Relaxed point defects in Sr2Si5N8 (Pmn21)

Each is one defect in a periodic cell, named by the atoms that it adds and removes. Nearby atoms may have rearranged, and its site needn't be the most stable one. Unless it was free, the lattice is the bulk crystal's, which may come from another functional.

One interstitial Sr atom (N64Si40Sr17, charge +2), loosely relaxed in r2SCAN:
121
Lattice="0 6.8344 -9.3306 0 6.8344 9.3306 11.4143 6.8344 0" pbc="T T T"
N 5.694 10.7 -8.426
Si 7.103 11.365 -7.616
Si 9.951 11.53 -7.598
N 9.926 13.167 -7.448
N 2.752 8.177 -6.112
N 4.292 10.598 -5.978
N 7.124 10.629 -5.997
N 9.964 10.681 -6.001
Sr 0.017 7.715 -5.91
Si 2.828 9.724 -5.513
Si 8.532 9.719 -5.503
Si 0.014 4.053 -4.981
Si 5.724 10.896 -4.969
Sr 2.9 6.024 -4.679
Sr 8.56 12.879 -4.635
N 0.05 5.619 -4.454
N 5.729 12.453 -4.366
N 0.031 9.497 -3.799
N 5.713 9.642 -3.774
N 8.559 9.712 -3.757
N 2.857 9.715 -3.749
Si 0.051 6.37 -2.947
Si 5.717 6.432 -2.883
N 7.131 7.4 -2.871
Si 1.464 9.038 -2.929
Si 4.281 9.101 -2.919
Si 7.14 9.082 -2.928
Si 9.974 9.087 -2.918
Si 5.747 13.275 -2.856
Si 9.996 15.865 -2.93
N 1.449 7.36 -2.773
N 4.329 7.429 -2.761
N 7.158 14.225 -2.813
N 10.053 14.182 -2.778
N 0.121 5.382 -1.547
N 5.766 5.475 -1.446
N 5.733 12.353 -1.415
N 10.007 16.707 -1.356
N 1.395 2.831 -1.327
N 1.418 9.809 -1.31
N 7.115 9.841 -1.326
N 4.268 9.895 -1.335
N 9.948 9.887 -1.338
N 0.094 12.378 -1.302
Sr 2.817 12.746 -1.26
N 7.149 16.597 -1.275
Sr 2.959 5.843 -1.249
Sr 8.555 12.76 -1.197
Si 0.013 3.871 -0.886
Si 0.012 10.782 -0.858
Si 5.703 10.791 -0.852
Sr 0.227 7.455 -0.353
Si 2.855 2.672 -0.318
Si 2.873 9.576 -0.312
Si 8.538 9.583 -0.314
Si 8.617 16.378 -0.307
Sr 5.68 7.629 -0.03
Sr 5.61 14.449 0.013
Sr 11.31 7.658 0.058
N 2.926 8.021 0.271
N 8.538 8.041 0.289
N 2.971 14.795 0.282
N 8.899 14.851 0.356
N 2.83 3.934 0.895
N 11.408 10.725 0.888
N 2.842 10.845 0.883
N 5.699 10.761 0.918
N 8.552 10.842 0.892
N 8.578 17.656 0.899
N 11.379 17.688 0.914
Si 4.276 4.491 1.732
Si 1.399 4.552 1.701
N 1.411 6.244 1.654
Si 2.857 7.173 1.744
Si 1.424 11.434 1.724
Si 7.116 11.407 1.73
N 7.121 13.106 1.731
N 7.111 6.204 1.75
Si 8.472 7.234 1.781
Si 9.994 11.303 1.771
Si 4.279 11.361 1.764
N 1.418 13.093 1.83
Si 2.846 14.034 1.804
Si 8.573 13.965 1.809
N 4.227 6.166 1.868
N 4.224 13.027 1.992
Sr 10.84 15.633 2.027
N 9.949 12.966 2.087
N 2.808 8.06 3.224
N 8.355 8.115 3.244
N 8.614 15.007 3.197
N 10.023 10.425 3.305
N 4.286 10.539 3.338
N 1.392 10.555 3.28
N 1.423 3.951 3.401
Sr 5.723 7.731 3.392
N 7.151 10.706 3.363
Sr 5.708 14.548 3.445
Sr 0.435 7.055 3.846
Si 2.842 9.636 3.789
Si 8.519 9.667 3.817
Si 11.348 10.792 4.406
Si 5.697 10.903 4.367
Sr 3.213 5.941 4.693
Sr 8.568 12.848 4.694
N 5.624 12.458 4.95
N 11.034 12.195 5.22
N 11.406 16.424 5.513
N 5.73 9.641 5.57
N 2.837 9.666 5.554
N 8.578 9.672 5.581
N 1.391 7.273 6.268
Si 1.429 8.979 6.354
Si 4.277 9.092 6.393
Si 7.162 9.063 6.414
N 4.333 7.416 6.53
Si 11.354 13.198 6.561
N 10.031 14.266 6.659
N 4.259 9.872 7.985
Sr 8.497 12.775 8.13
Si 5.722 10.747 8.469

One interstitial Sr atom (N64Si40Sr17, charge +1, atomic moments summing to 0.5 μB), loosely relaxed in r2SCAN:
121
Lattice="0 6.8344 -9.3306 0 6.8344 9.3306 11.4143 6.8344 0" pbc="T T T"
N 5.712 10.694 -8.42
Si 7.115 11.374 -7.605
N 9.945 13.156 -7.464
N 2.788 8.135 -6.099
N 4.293 10.583 -5.977
N 7.134 10.704 -5.965
N 9.944 10.679 -5.994
Sr 0.017 7.706 -5.899
Si 2.838 9.689 -5.516
Si 8.505 9.705 -5.514
Si 0.004 4.028 -4.981
Si 5.714 10.906 -4.96
Sr 2.899 6.006 -4.68
Sr 8.569 12.875 -4.66
N 0.054 5.605 -4.454
N 5.669 12.459 -4.355
N 0.031 9.539 -3.788
N 5.718 9.64 -3.773
N 8.566 9.687 -3.763
N 0.013 2.806 -3.745
N 2.858 9.706 -3.749
Si 0.039 6.376 -2.946
Si 5.724 6.433 -2.883
N 7.14 7.39 -2.855
Si 1.458 9.037 -2.926
Si 4.284 9.091 -2.923
Si 7.146 9.07 -2.93
Si 9.988 9.084 -2.916
Si 9.995 15.876 -2.935
N 1.447 7.357 -2.781
N 4.328 7.42 -2.771
Si 5.729 13.276 -2.85
N 7.149 14.221 -2.832
N 10.044 14.192 -2.828
N 0.081 5.406 -1.535
N 5.751 5.483 -1.439
N 5.73 12.339 -1.414
N 9.992 16.703 -1.352
N 1.406 2.883 -1.292
Sr 2.983 5.822 -1.263
N 1.418 9.787 -1.3
N 7.123 9.836 -1.332
N 4.267 9.883 -1.34
N 9.957 9.879 -1.329
N 0.113 12.355 -1.339
N 7.139 16.631 -1.307
Sr 2.836 12.749 -1.221
Sr 8.574 12.765 -1.22
Si 0.005 3.896 -0.87
Si 0.008 10.77 -0.85
Si 5.706 10.776 -0.857
Si 2.856 2.68 -0.294
Sr 0.34 7.447 -0.299
Si 2.879 9.557 -0.307
Si 8.547 9.577 -0.317
Si 8.582 16.374 -0.324
Sr 5.695 7.628 -0.028
Sr 11.33 7.63 0.035
Sr 5.623 14.438 -0.004
N 2.943 7.995 0.275
N 8.562 8.031 0.274
N 2.938 14.8 0.295
N 8.712 14.822 0.301
N 2.843 3.937 0.91
N 5.685 10.697 0.912
N 2.842 10.813 0.894
N 8.547 10.825 0.894
N 11.401 10.776 0.901
N 8.583 17.638 0.907
N 11.385 17.675 0.916
Si 1.413 4.546 1.73
Si 4.293 4.487 1.739
N 1.458 6.229 1.745
N 7.131 6.214 1.728
Si 1.42 11.393 1.738
Si 7.097 11.361 1.721
N 7.034 13.04 1.699
Si 9.966 18.346 1.74
Si 2.902 7.161 1.77
Si 8.499 7.233 1.77
Si 9.973 11.346 1.775
Si 4.282 11.351 1.753
Si 2.846 14.008 1.804
Si 8.431 13.958 1.77
N 4.277 6.158 1.854
N 4.231 13.018 1.931
N 1.427 13.059 1.855
Sr 10.66 15.54 1.942
N 9.854 13.008 2.068
N 8.33 15.033 3.115
N 2.95 8.072 3.238
N 8.396 8.12 3.232
N 1.395 10.512 3.294
N 10.023 10.477 3.318
N 4.291 10.577 3.346
N 1.428 3.854 3.377
Sr 5.725 7.712 3.403
N 7.148 10.68 3.357
Sr 5.685 14.525 3.442
Si 2.876 9.645 3.8
Si 8.535 9.675 3.813
Sr 0.512 7.329 3.887
Si 11.383 10.828 4.39
Si 5.709 10.909 4.368
Sr 8.666 12.927 4.648
Sr 3.115 5.927 4.702
N 5.627 12.456 4.956
N 11.166 12.283 5.136
N 5.724 9.641 5.566
N 2.85 9.692 5.572
N 8.576 9.679 5.575
N 1.424 7.328 6.342
Si 1.443 9.032 6.403
Si 4.281 9.094 6.409
Si 7.158 9.062 6.401
Si 11.4 13.214 6.537
N 4.326 7.423 6.576
N 10.05 14.256 6.646
N 4.256 9.88 8.002
Sr 8.512 12.767 8.115
Si 5.721 10.755 8.475

One interstitial Si atom (N64Si41Sr16, charge +4), loosely relaxed in r2SCAN:
121
Lattice="0 6.8344 -9.3306 0 6.8344 9.3306 11.4143 6.8344 0" pbc="T T T"
N 5.714 10.773 -8.432
Si 7.128 11.39 -7.59
N 9.976 13.087 -7.433
N 2.89 8.132 -6.084
N 4.301 10.643 -5.983
N 7.141 10.568 -6.012
N 10.013 10.668 -5.968
Sr 0.003 7.656 -5.822
Si 8.599 9.687 -5.553
Si 2.914 9.675 -5.492
Si 5.736 10.908 -4.972
Si 0 4.124 -4.924
Sr 8.518 12.839 -4.651
Sr 2.902 6.007 -4.647
N 5.753 12.469 -4.398
N 11.403 12.456 -4.17
N 0.003 2.848 -3.751
N 0.001 9.649 -3.785
N 5.703 9.656 -3.773
N 8.552 9.725 -3.789
N 2.865 9.742 -3.747
Si 7.137 9.093 -2.953
Si 9.96 9.09 -2.981
Si 5.697 6.45 -2.895
N 7.114 7.414 -2.855
Si 4.28 9.102 -2.918
Si 1.449 9.163 -2.917
Si 5.724 13.284 -2.894
Si 9.969 16.001 -2.913
Si 0.002 6.559 -2.766
N 4.295 7.428 -2.82
N 7.127 14.262 -2.819
N 1.405 7.49 -2.654
N 10.022 14.333 -2.629
N 1.453 3.014 -1.354
N 5.696 5.527 -1.441
N 9.966 9.849 -1.354
N 1.434 10.017 -1.355
N 5.725 12.36 -1.441
N 0.005 12.501 -1.442
N 9.98 16.858 -1.352
N 7.129 9.84 -1.338
N 4.279 9.865 -1.314
Sr 2.86 12.774 -1.274
N 7.138 16.702 -1.317
Sr 2.967 5.986 -1.206
Sr 8.454 12.819 -1.205
N 0.007 5.576 -1.127
Si 0.003 3.807 -0.957
Si 5.708 10.797 -0.868
Si 0.003 10.968 -0.887
Si 2.896 2.681 -0.335
Si 8.524 9.515 -0.335
Si 2.854 9.645 -0.318
Si 8.559 16.483 -0.318
Sr 11.408 15.094 -0.188
Sr 5.772 7.635 -0.009
Sr 5.652 14.471 -0.011
Sr 0.005 0.727 0.107
N 8.575 7.975 0.271
N 2.701 8.083 0.252
N 2.842 14.811 0.272
N 8.699 14.92 0.253
Si 0.005 5.745 0.605
N 2.9 3.9 0.902
N 0.002 3.972 0.895
N 8.519 10.733 0.902
N 0.003 10.819 0.881
N 5.706 10.769 0.899
N 2.849 10.866 0.904
N 8.569 17.703 0.903
N 1.368 6.108 1.543
N 10.051 12.948 1.533
Si 4.318 4.537 1.74
Si 2.801 7.256 1.711
Si 4.292 11.388 1.739
Si 7.101 11.368 1.742
Si 8.616 14.09 1.712
Si 1.551 4.355 1.796
N 4.135 6.216 1.804
Si 8.55 7.194 1.803
Si 9.867 11.195 1.794
Si 1.419 11.418 1.756
N 7.288 13.045 1.814
Si 2.874 14.028 1.802
Si 10.001 18.252 1.754
N 7.128 6.233 1.874
N 1.448 13.087 1.901
N 4.295 13.066 1.865
N 2.667 8.108 3.181
N 8.544 8.133 3.247
N 8.754 14.941 3.181
N 4.278 10.569 3.318
N 7.116 10.635 3.347
N 1.444 3.768 3.367
Sr 5.711 7.724 3.433
N 9.972 10.614 3.368
N 1.406 10.671 3.366
Sr 5.707 14.557 3.434
Sr 0.003 7.818 3.555
Si 2.82 9.688 3.778
Si 8.509 9.675 3.839
Si 0.003 4.086 4.379
Si 5.683 10.907 4.359
Sr 2.939 6.041 4.707
Sr 8.478 12.876 4.704
N 0.01 5.641 4.909
N 5.669 12.468 4.933
N 2.868 9.726 5.543
N 5.716 9.655 5.557
N 8.554 9.741 5.584
Si 0.005 6.499 6.394
N 1.43 7.429 6.389
Si 1.46 9.091 6.35
Si 4.282 9.093 6.378
Si 7.139 9.102 6.412
N 9.993 14.261 6.386
N 4.307 7.414 6.478
N 4.29 9.842 7.993
Sr 8.563 12.773 8.054
Si 5.71 10.8 8.462

One interstitial Si atom (N64Si41Sr16, charge +3, atomic moments summing to 0.6 μB), loosely relaxed in r2SCAN:
121
Lattice="0 6.8344 -9.3306 0 6.8344 9.3306 11.4143 6.8344 0" pbc="T T T"
N 5.709 10.754 -8.432
Si 7.121 11.38 -7.596
N 9.963 13.092 -7.403
N 2.967 8.12 -6.084
N 7.133 10.575 -6.011
N 4.282 10.684 -5.986
N 10.013 10.651 -5.975
Sr 0.002 7.673 -5.803
Si 2.923 9.665 -5.499
Si 8.586 9.687 -5.548
Si 5.726 10.914 -4.975
Si 0.003 4.119 -4.931
Sr 2.902 6.009 -4.64
Sr 8.516 12.844 -4.641
N 5.76 12.474 -4.403
N 0.004 5.625 -4.197
N 0.003 2.851 -3.756
N 0.002 9.658 -3.767
N 2.882 9.735 -3.754
N 5.699 9.654 -3.776
N 8.554 9.738 -3.782
Si 7.141 9.094 -2.955
Si 9.967 9.102 -2.972
Si 5.704 6.442 -2.896
N 7.118 7.414 -2.863
Si 4.283 9.088 -2.912
Si 1.459 9.178 -2.928
Si 5.715 13.277 -2.896
Si 9.96 16.012 -2.928
Si 0.002 6.537 -2.767
N 4.299 7.415 -2.793
N 7.119 14.25 -2.791
N 1.399 7.503 -2.678
N 10.02 14.338 -2.68
N 5.73 5.503 -1.454
N 5.689 12.338 -1.453
N 1.466 10.08 -1.384
N 0.001 12.533 -1.444
N 9.954 16.913 -1.384
N 1.44 3.014 -1.34
N 4.282 9.829 -1.298
N 7.132 9.837 -1.338
N 9.98 9.846 -1.34
Sr 2.856 12.768 -1.283
N 7.137 16.665 -1.298
N 0.002 5.583 -1.152
Sr 2.937 5.99 -1.184
Sr 8.482 12.824 -1.185
Si 0.002 3.866 -0.916
Si 5.704 10.781 -0.867
Si 0.003 10.996 -0.898
Sr 0.003 8.303 -0.364
Si 2.885 2.681 -0.334
Si 8.534 9.515 -0.334
Si 2.839 9.637 -0.311
Si 8.58 16.471 -0.312
Sr 5.778 7.619 -0.027
Sr 5.643 14.455 -0.026
Sr 0.004 0.747 0.116
N 8.579 7.969 0.271
N 2.62 8.083 0.272
N 2.837 14.804 0.271
N 8.796 14.917 0.271
Si 0.003 5.966 0.737
N 2.89 3.894 0.905
N 0.002 4.038 0.905
N 8.53 10.729 0.905
N 5.711 10.753 0.899
N 0.003 10.853 0.869
N 2.852 10.865 0.905
N 8.569 17.7 0.904
Si 4.31 4.553 1.719
N 4.175 6.241 1.707
Si 2.794 7.237 1.726
Si 4.299 11.38 1.734
Si 7.11 11.387 1.72
N 9.998 12.89 1.749
N 7.245 13.075 1.709
Si 8.625 14.071 1.726
Si 1.53 4.333 1.81
N 1.422 6.054 1.751
N 7.116 6.22 1.847
Si 8.529 7.187 1.803
Si 9.889 11.169 1.81
Si 1.422 11.42 1.757
N 4.304 13.055 1.844
Si 2.89 14.021 1.803
Si 9.998 18.256 1.756
N 1.457 13.091 1.929
N 2.735 8.104 3.198
N 8.455 8.121 3.246
N 8.686 14.939 3.197
N 4.287 10.576 3.32
N 7.137 10.683 3.345
N 1.42 3.671 3.363
Sr 5.688 7.713 3.409
N 9.999 10.509 3.364
N 1.407 10.65 3.356
Sr 5.73 14.547 3.409
Sr 0.002 7.822 3.496
Si 2.834 9.687 3.783
Si 8.497 9.665 3.832
Si 0.003 4.058 4.371
Si 5.694 10.914 4.356
Sr 2.897 6.034 4.701
Sr 8.521 12.87 4.7
N 0.007 5.622 4.901
N 5.661 12.474 4.927
N 2.866 9.738 5.549
N 5.72 9.654 5.555
N 8.538 9.735 5.577
Si 0.003 6.508 6.376
N 1.429 7.436 6.372
Si 1.452 9.103 6.36
Si 4.279 9.094 6.376
Si 7.136 9.088 6.419
N 9.991 14.269 6.366
N 4.301 7.413 6.468
N 4.287 9.836 7.993
Sr 8.565 12.767 8.047
Si 5.715 10.781 8.464

N in place of one Sr atom (N65Si40Sr15, charge +1), loosely relaxed in r2SCAN:
120
Lattice="0 6.8344 -9.3306 0 6.8344 9.3306 11.4143 6.8344 0" pbc="T T T"
N 5.743 10.794 -8.413
Si 7.164 11.387 -7.581
Si 2.779 7.314 -7.536
N 1.17 6.151 -7.433
N 10.247 12.987 -7.434
N 0.002 6.762 -7.321
N 2.885 8.167 -6.113
N 4.292 10.622 -5.99
N 9.991 10.627 -5.957
N 7.137 10.662 -5.977
Sr 5.633 7.716 -5.872
Si 2.82 9.732 -5.534
Si 8.525 9.701 -5.487
Si 5.703 10.934 -4.963
Si -0.001 4.094 -4.911
Sr 2.656 6.177 -4.621
Sr 8.755 13.011 -4.621
N 5.651 12.487 -4.381
N 11.413 12.461 -4.329
N -0.001 2.798 -3.778
N 2.847 9.749 -3.771
N 5.72 9.673 -3.758
N -0.001 9.711 -3.736
N 8.545 9.73 -3.737
Si 5.687 6.457 -2.882
N 4.285 7.442 -2.867
Si 1.425 9.122 -2.949
Si 4.264 9.122 -2.946
Si 7.135 9.096 -2.897
Si 9.97 9.119 -2.928
Si 5.725 13.292 -2.882
Si 11.413 13.35 -2.883
N 7.127 14.276 -2.866
Si 9.987 15.957 -2.949
N 7.101 7.424 -2.759
N 1.413 7.459 -2.755
N 9.999 14.293 -2.756
N 5.636 5.524 -1.434
N -0.001 12.386 -1.365
N 5.776 12.358 -1.435
N 11.413 12.433 -1.422
N 1.425 3.102 -1.345
N 7.137 9.822 -1.27
N 1.442 9.883 -1.332
N 4.278 9.895 -1.337
N 9.988 9.935 -1.345
N 7.135 16.73 -1.336
N 9.971 16.717 -1.332
Sr 2.842 5.958 -1.226
Sr 2.861 12.782 -1.241
Sr 8.57 12.793 -1.225
Si -0.001 4.052 -0.869
Si -0.001 10.785 -0.904
Si 5.719 10.802 -0.851
Si 2.816 2.767 -0.297
Si 2.861 9.57 -0.337
Si 8.597 9.601 -0.297
Si 8.551 16.405 -0.337
Sr 0 1.093 -0.223
Sr 0 7.65 0.005
Sr 5.673 7.633 -0.016
Sr 5.739 14.466 -0.017
N 2.932 8.037 0.287
N 8.783 8.031 0.287
N 2.629 14.866 0.287
N 8.478 14.872 0.287
N -0.001 3.982 0.891
N 2.869 4.012 0.905
N 0 10.635 0.9
N 2.81 10.823 0.9
N 5.671 10.793 0.917
N 8.544 10.846 0.906
N 8.604 17.658 0.9
Si 1.42 4.586 1.737
Si 4.25 11.388 1.749
Si 9.993 11.421 1.737
Si 4.309 4.565 1.752
N 7.355 6.219 1.785
N 1.469 6.268 1.807
Si 2.89 7.223 1.791
Si 8.635 7.315 1.795
Si 1.385 11.172 1.755
Si 7.104 11.399 1.753
N 4.06 13.054 1.782
N 9.945 13.103 1.805
Si 8.524 14.057 1.791
Si 10.03 18.006 1.756
N 4.308 6.247 1.867
N 7.106 13.081 1.869
N 2.867 8.156 3.24
N 8.529 8.167 3.218
N 8.548 14.989 3.24
N 1.442 3.873 3.346
N 7.12 10.62 3.34
N 9.971 10.708 3.347
Sr -0.001 7.68 3.435
N 1.422 10.627 3.374
N 4.276 10.664 3.354
Sr 5.779 7.716 3.458
Si 2.888 9.702 3.843
Si 8.592 9.732 3.797
Si -0.001 4.076 4.352
Si 5.71 10.934 4.368
Sr 2.878 6.034 4.67
Sr 8.533 12.868 4.672
N 5.763 12.487 4.949
N 0.002 5.643 4.973
N 2.867 9.731 5.593
N 5.692 9.673 5.572
N 8.564 9.749 5.56
Si 1.443 9.119 6.403
Si 4.277 9.096 6.433
Si 7.148 9.123 6.386
Si 0 6.451 6.469
N 1.401 7.445 6.558
N 4.311 7.424 6.572
N 10.013 14.28 6.556
N 4.275 9.822 8.061
Sr 8.551 12.78 8.087
Si 5.694 10.803 8.48

N in place of one Sr atom (N65Si40Sr15, charge -1), loosely relaxed in r2SCAN:
120
Lattice="0 6.8344 -9.3306 0 6.8344 9.3306 11.4143 6.8344 0" pbc="T T T"
N 5.733 10.786 -8.42
Si 2.763 7.28 -7.594
Si 7.16 11.409 -7.599
N 10.107 13.008 -7.623
N 0.012 6.189 -6.791
N 2.874 8.161 -6.168
N 4.292 10.586 -6.012
N 7.137 10.743 -5.959
N 9.982 10.654 -5.958
Sr 5.579 7.651 -5.848
Si 2.821 9.706 -5.552
Si 8.522 9.742 -5.5
Si 5.677 10.938 -4.969
Si 11.411 10.932 -4.936
Sr 2.412 6.225 -4.728
Sr 8.957 13.032 -4.696
N 5.487 12.469 -4.358
N 11.392 12.343 -4.101
N 2.849 9.713 -3.783
N 5.728 9.666 -3.776
N -0.001 9.711 -3.72
N 8.557 9.73 -3.742
N 4.29 7.391 -2.996
Si 4.274 9.082 -2.973
N 7.12 14.233 -2.962
Si 5.726 6.452 -2.885
Si 1.427 9.122 -2.931
Si 7.146 9.123 -2.897
Si 9.986 9.108 -2.932
Si 5.686 13.288 -2.882
Si 9.985 15.958 -2.928
Si 11.403 13.334 -2.754
N 1.401 7.458 -2.723
N 7.09 7.465 -2.669
N 9.998 14.297 -2.711
N 1.418 3.119 -1.351
N 5.648 5.536 -1.428
N 4.299 9.84 -1.351
N 10.004 9.946 -1.356
N 5.746 12.368 -1.427
N 11.406 19.207 -1.378
Sr 2.872 5.947 -1.279
N 1.454 9.888 -1.327
N 7.159 9.9 -1.3
N 11.411 12.463 -1.273
Sr 8.531 12.782 -1.263
N 7.119 16.69 -1.346
N 9.962 16.724 -1.324
Sr 2.822 12.795 -1.184
Si 0 10.786 -0.869
Si 5.711 10.803 -0.86
Si 0 4.038 -0.83
Si 2.821 2.808 -0.317
Si 2.874 9.554 -0.322
Si 8.604 9.641 -0.318
Si 8.543 16.396 -0.319
Sr 5.745 7.642 -0.004
Sr 5.661 14.479 -0.003
Sr 0.004 0.962 0.052
Sr 11.406 14.515 0.064
N 2.944 7.999 0.266
N 8.732 8.091 0.265
N 8.486 14.841 0.271
N 2.716 14.921 0.254
N 0 3.973 0.935
N 2.856 4.052 0.895
N 0.002 10.629 0.904
N 2.835 10.774 0.918
N 5.681 10.773 0.907
N 8.564 10.885 0.895
N 8.58 17.618 0.919
Si 4.306 4.564 1.749
N 7.303 6.25 1.685
Si 8.666 7.282 1.745
Si 1.379 11.295 1.742
Si 4.256 11.398 1.732
Si 7.108 11.391 1.742
N 1.317 13.015 1.681
N 4.116 13.073 1.692
Si 10.038 18.122 1.743
Si 1.421 4.606 1.757
Si 2.902 7.229 1.796
Si 9.994 11.439 1.763
Si 8.5 14.062 1.797
N 4.311 6.242 1.898
N 1.467 6.288 1.871
N 7.095 13.07 1.87
N 9.935 13.121 1.889
N 2.893 8.197 3.223
N 8.539 8.153 3.179
N 8.477 15.024 3.226
N 7.128 10.583 3.314
N 1.447 3.869 3.359
N 1.44 10.682 3.381
N 4.288 10.727 3.37
N 9.972 10.703 3.365
Sr 0.003 7.696 3.483
Sr 5.824 7.668 3.474
Si 2.887 9.748 3.833
Si 8.598 9.704 3.783
Si 0.005 4.077 4.366
Si 5.744 10.933 4.362
Sr 2.855 6.051 4.665
Sr 8.567 12.883 4.668
N 0.018 5.639 4.987
N 5.956 12.458 4.978
N 0.004 9.583 5.512
N 2.857 9.73 5.59
N 5.689 9.661 5.555
N 8.563 9.715 5.552
Si 1.43 9.111 6.406
Si 4.268 9.12 6.43
Si 7.14 9.088 6.368
Si 0 6.456 6.489
N 10 14.265 6.54
N 1.407 7.437 6.572
N 4.314 7.46 6.643
N 4.261 9.895 8.028
Sr 8.593 12.806 8.153
Si 5.7 10.809 8.473

N in place of one Sr atom (N65Si40Sr15, charge -3), loosely relaxed in r2SCAN:
120
Lattice="0 6.8344 -9.3306 0 6.8344 9.3306 11.4143 6.8344 0" pbc="T T T"
N 5.679 10.799 -8.483
N 1.408 6.834 -8.05
Si 2.958 7.413 -7.636
Si 7.094 11.385 -7.619
N 9.909 13.054 -7.47
N 2.974 8.177 -6.097
Sr 0.049 7.672 -6.028
N 7.067 10.6 -6.01
N 9.941 10.594 -6.018
N 4.222 10.74 -6.034
Si 2.841 9.734 -5.548
Si 8.511 9.681 -5.535
Si 11.353 10.869 -4.98
Si 5.652 10.973 -5.005
Sr 2.827 6.007 -4.769
Sr 8.573 12.857 -4.674
N 11.29 12.416 -4.378
N 5.628 12.53 -4.414
N 2.806 9.775 -3.783
N 5.644 9.753 -3.773
N 8.523 9.764 -3.761
N 11.358 16.453 -3.816
N 11.363 9.681 -3.719
N 4.242 7.449 -2.964
Si 1.393 9.078 -2.984
Si 4.221 9.122 -2.965
Si 7.083 9.158 -2.95
Si 5.659 6.484 -2.941
N 1.391 7.397 -2.934
N 7.017 7.504 -2.915
Si 9.932 9.111 -2.915
Si 5.658 13.303 -2.885
Si 11.401 13.251 -2.904
Si 9.939 15.908 -2.943
N 7.096 14.243 -2.819
N 9.994 14.231 -2.759
N 0.068 5.479 -1.455
N 5.599 5.569 -1.513
N 0.137 12.303 -1.536
N 5.664 12.327 -1.47
N 1.366 9.798 -1.374
N 7.074 16.684 -1.358
N 9.947 16.683 -1.362
N 1.39 2.901 -1.291
Sr 2.903 6.009 -1.273
N 4.226 9.803 -1.322
N 7.086 9.872 -1.324
N 9.922 9.873 -1.306
Sr 8.528 12.796 -1.196
Sr 2.723 12.959 -1.064
Si 5.633 10.78 -0.862
Si 11.407 10.755 -0.855
Si 11.376 17.613 -0.926
Si 2.906 2.818 -0.355
Si 2.772 9.543 -0.341
Si 8.494 9.604 -0.287
Si 8.52 16.46 -0.34
Sr 10.87 7.479 -0.188
Sr 6.006 7.51 -0.108
Sr 5.78 14.481 -0.052
Sr 11.372 14.471 -0.027
N 2.592 8.024 0.302
N 8.518 14.908 0.302
N 3.396 15.061 0.285
N 8.446 8.101 0.391
N 2.793 4.068 0.847
N 11.346 17.559 0.846
N 2.774 10.799 0.872
N 5.634 10.776 0.903
N 11.374 10.803 0.9
N 8.506 10.891 0.871
N 8.514 17.652 0.904
N 4.275 6.29 1.612
Si 1.377 4.562 1.743
Si 4.26 4.614 1.656
Si 4.194 11.401 1.727
Si 7.062 11.412 1.72
Si 9.95 11.423 1.715
Si 9.95 18.221 1.709
Si 2.838 7.197 1.771
Si 8.507 7.184 1.815
Si 1.331 11.148 1.803
N 4.192 13.06 1.835
N 7.107 13.087 1.791
N 9.951 13.101 1.76
Si 8.526 14.049 1.793
N 7.112 6.212 1.933
N 1.452 6.215 2.014
N 1.335 12.688 2.419
N 3.027 8.073 3.24
N 1.363 3.736 3.313
N 8.53 8.113 3.267
N 1.296 10.295 3.338
N 4.203 10.644 3.339
N 7.072 10.599 3.297
N 9.929 10.629 3.297
N 8.525 14.921 3.286
Sr 5.677 7.731 3.353
Sr 5.709 14.523 3.458
Sr 11.335 14.521 3.48
Si 2.838 9.615 3.818
Si 8.518 9.692 3.782
Si 5.666 10.909 4.322
Si 11.35 10.88 4.319
Sr 2.817 6.016 4.706
N 11.303 12.427 4.912
N 5.708 12.453 4.917
Sr 8.521 12.822 5.077
N 5.678 9.635 5.505
N 8.524 9.706 5.548
N 2.806 9.718 5.562
N 1.399 7.393 6.338
Si 1.395 9.068 6.388
Si 4.241 9.143 6.389
Si 7.105 9.089 6.377
Si 11.401 13.255 6.396
N 10.033 14.283 6.504
N 4.282 7.476 6.574
N 4.216 10.058 7.879
Si 5.696 10.861 8.402
